Relaxed structures: Fm-3m BaS(100) on P4/nmm BaHBr(001)

5 cells of BaS(100) on 5 of BaHBr(001), with [03-1] along [120]; the film is strained by +0.0% and +0.0% in the plane and +0.2% along its normal. The learned potential PET-MAD placed the film on the substrate, for up to three pairs of terminations. DFT then relaxed up to 6 Å on each side of the interface, with the rest of the substrate held and the rest of the film rigid, and the same atoms of each slab alone.

The interface (60 Ba, 30 Br, 30 H and 30 S atoms), relaxed in r2SCAN+rVV10:
150
Lattice="4.5178 9.0355 0 -9.0355 4.5178 0 0 0 53.76" pbc="T T F"
Br -6.778 4.52 7.385
Br -2.26 4.52 7.385
Br 2.258 4.52 7.385
Br -2.26 9.038 7.385
Br 2.258 9.038 7.385
Ba -4.517 2.261 8.559
Ba 0 2.261 8.559
Ba -4.517 6.779 8.559
Ba 0 6.779 8.559
Ba -4.517 11.296 8.559
H 0 0 9.97
H -2.264 2.257 9.97
H -4.518 4.518 9.97
H 0 4.518 9.97
H -6.782 6.775 9.97
H -2.264 6.775 9.97
H 2.254 6.775 9.97
H -4.518 9.035 9.97
H 0 9.035 9.97
H -2.264 11.293 9.97
Ba -6.781 4.521 11.388
Ba -2.264 4.521 11.388
Ba 2.254 4.521 11.388
Ba -2.264 9.038 11.388
Ba 2.254 9.038 11.388
Br -4.518 2.259 12.473
Br 0 2.259 12.473
Br -4.518 6.777 12.473
Br 0 6.777 12.473
Br -4.518 11.294 12.473
Br -6.777 4.518 14.764
Br -2.259 4.518 14.764
Br 2.259 4.518 14.764
Br -2.259 9.036 14.764
Br 2.259 9.036 14.764
Ba -4.518 2.259 15.86
Ba 0 2.259 15.86
Ba -4.518 6.777 15.86
Ba 0 6.777 15.86
Ba -4.518 11.294 15.86
H 0 0 17.288
H -2.259 2.259 17.288
H -4.518 4.518 17.288
H 0 4.518 17.288
H -6.777 6.777 17.288
H -2.259 6.777 17.288
H 2.259 6.777 17.288
H -4.518 9.036 17.288
H 0 9.036 17.288
H -2.259 11.294 17.288
Ba -6.777 4.518 18.716
Ba -2.259 4.518 18.716
Ba 2.259 4.518 18.716
Ba -2.259 9.036 18.716
Ba 2.259 9.036 18.716
Br -4.518 2.259 19.812
Br 0 2.259 19.812
Br -4.518 6.777 19.812
Br 0 6.777 19.812
Br -4.518 11.294 19.812
Br -6.777 4.518 22.102
Br -2.259 4.518 22.102
Br 2.259 4.518 22.102
Br -2.259 9.036 22.102
Br 2.259 9.036 22.102
Ba -0.01 2.25 23.185
Ba -4.512 6.763 23.188
Ba -0.006 6.787 23.186
Ba -4.505 11.299 23.19
Ba -4.519 2.259 23.255
H -2.227 2.256 24.596
H -9.034 4.516 24.609
H -4.515 4.546 24.597
H 0.003 4.524 24.597
H -6.789 6.775 24.598
H -2.257 6.772 24.609
H 2.269 6.771 24.596
H -4.519 9.019 24.597
H 0.002 9.003 24.596
H -2.287 11.293 24.597
Ba -6.776 9.033 25.942
Ba -6.784 4.535 26.049
Ba -2.238 4.522 26.038
Ba -2.276 9.023 26.043
Ba 2.269 9.015 26.037
Br -4.518 2.26 26.951
Br -0.048 2.272 27.134
Br -4.536 6.723 27.133
Br 0.024 6.823 27.128
Br -4.465 11.265 27.127
S -0.887 4.89 30.434
S -7.156 5.785 30.424
S 2.729 7.654 30.439
S -3.536 8.558 30.432
Ba -1.301 1.767 30.469
Ba -4.034 5.372 30.468
Ba -0.391 8.068 30.471
Ba -6.727 8.979 30.504
Ba -3.123 11.677 30.469
S 0.05 11.237 30.568
S -1.29 1.753 33.611
Ba -0.868 4.91 33.612
S -4.021 5.381 33.608
Ba -7.178 5.803 33.61
Ba 2.756 7.637 33.613
S -0.403 8.059 33.614
Ba -3.552 8.53 33.612
S -6.728 8.977 33.578
Ba 0.049 11.237 33.642
S -3.13 11.689 33.61
Ba -1.307 1.75 36.817
S -0.855 4.912 36.817
Ba -4.018 5.364 36.817
S -7.18 5.816 36.817
S 2.759 7.623 36.817
Ba -0.403 8.074 36.817
S -3.566 8.526 36.817
Ba -6.728 8.978 36.817
S 0.048 11.237 36.817
Ba -3.114 11.689 36.817
S -1.307 1.75 40.019
Ba -0.855 4.912 40.019
S -4.018 5.364 40.019
Ba -7.18 5.816 40.019
Ba 2.759 7.623 40.019
S -0.403 8.074 40.019
Ba -3.566 8.526 40.019
S -6.728 8.978 40.019
Ba 0.048 11.237 40.019
S -3.114 11.689 40.019
Ba -1.303 1.751 43.226
S -0.853 4.914 43.234
Ba -4.013 5.365 43.226
S -7.178 5.817 43.234
S 2.761 7.624 43.234
Ba -0.399 8.075 43.226
S -3.564 8.528 43.234
Ba -6.724 8.979 43.226
S 0.05 11.239 43.234
Ba -3.11 11.69 43.226
S -1.302 1.746 46.36
Ba -0.851 4.907 46.364
S -4.013 5.361 46.36
Ba -7.176 5.81 46.364
Ba 2.763 7.618 46.364
S -0.398 8.071 46.36
Ba -3.562 8.521 46.364
S -6.723 8.975 46.36
Ba 0.052 11.232 46.364
S -3.109 11.686 46.36

The strained slab of Fm-3m BaS(100) alone (30 Ba and 30 S atoms), relaxed in r2SCAN+rVV10:
60
Lattice="4.5178 9.0355 0 -9.0355 4.5178 0 0 0 30.24" pbc="T T F"
Ba -1.301 1.741 7.17
S -0.848 4.905 7.178
Ba -4.011 5.355 7.17
S -7.172 5.81 7.179
S 2.766 7.617 7.18
Ba -0.398 8.065 7.172
S -3.557 8.519 7.178
Ba -6.722 8.97 7.174
S 0.057 11.232 7.178
Ba -3.108 11.68 7.175
S -1.304 1.747 10.306
Ba -0.854 4.907 10.312
S -4.015 5.361 10.306
Ba -7.177 5.811 10.312
Ba 2.761 7.618 10.314
S -0.401 8.073 10.307
Ba -3.562 8.523 10.311
S -6.726 8.974 10.307
Ba 0.053 11.233 10.311
S -3.111 11.687 10.305
Ba -1.306 1.746 13.523
S -0.854 4.909 13.523
Ba -4.017 5.361 13.523
S -7.179 5.812 13.523
S 2.76 7.62 13.523
Ba -0.402 8.071 13.523
S -3.565 8.523 13.523
Ba -6.727 8.975 13.523
S 0.049 11.234 13.523
Ba -3.113 11.685 13.523
S -1.306 1.746 16.725
Ba -0.854 4.909 16.725
S -4.017 5.361 16.725
Ba -7.179 5.812 16.725
Ba 2.76 7.62 16.725
S -0.402 8.071 16.725
Ba -3.565 8.523 16.725
S -6.727 8.975 16.725
Ba 0.049 11.234 16.725
S -3.113 11.685 16.725
Ba -1.302 1.748 19.932
S -0.852 4.91 19.94
Ba -4.012 5.362 19.932
S -7.177 5.814 19.94
S 2.762 7.621 19.94
Ba -0.398 8.072 19.932
S -3.563 8.525 19.94
Ba -6.723 8.976 19.932
S 0.051 11.235 19.94
Ba -3.109 11.687 19.932
S -1.301 1.743 23.066
Ba -0.85 4.904 23.07
S -4.012 5.358 23.066
Ba -7.175 5.807 23.07
Ba 2.764 7.614 23.07
S -0.397 8.068 23.066
Ba -3.561 8.518 23.07
S -6.722 8.972 23.066
Ba 0.053 11.229 23.07
S -3.108 11.682 23.066
